Relaxed structures from a DFT study of gaseous GeMe(SiH3); name: methyl(silyl)germanium

They can include metastable forms and fragments. An ion may have rearranged or come apart. Learned potentials proposed many of the starting structures.

The neutral form of GeMe(SiH3) (1 C, 1 Ge, 6 H and 1 Si atoms, singlet), relaxed in ωB97X-D3(BJ):
9
pbc="F F F"
Ge -0.281 -0.995 -1.225
C -0.254 0.996 -1.249
H -0.271 1.393 -2.265
H 0.596 1.417 -0.705
H -1.159 1.335 -0.729
Si 0.225 -1.053 1.156
H -0.561 -0.038 1.913
H 1.666 -0.685 1.284
H 0.039 -2.37 1.82

The cation of GeMe(SiH3) (1 C, 1 Ge, 6 H and 1 Si atoms, charge +1, doublet), relaxed in ωB97X-D3(BJ):
9
pbc="F F F"
Ge -0.237 -0.682 -0.848
C -0.277 1.147 -1.447
H -0.468 1.234 -2.516
H 0.685 1.608 -1.195
H -1.063 1.663 -0.883
Si 0.278 -1.208 1.482
H -0.692 -0.366 2.212
H 1.677 -0.738 1.562
H 0.096 -2.658 1.634

The anion of GeMe(SiH3) (1 C, 1 Ge, 6 H and 1 Si atoms, charge -1, doublet), relaxed in ωB97X-D3(BJ):
9
pbc="F F F"
Ge -0.385 -1.022 -1.214
C -0.219 1.025 -1.293
H -0.441 1.376 -2.307
H 0.792 1.358 -1.032
H -0.919 1.512 -0.604
Si 0.177 -1.058 1.128
H -0.744 -0.291 2.051
H 1.523 -0.478 1.504
H 0.218 -2.423 1.767
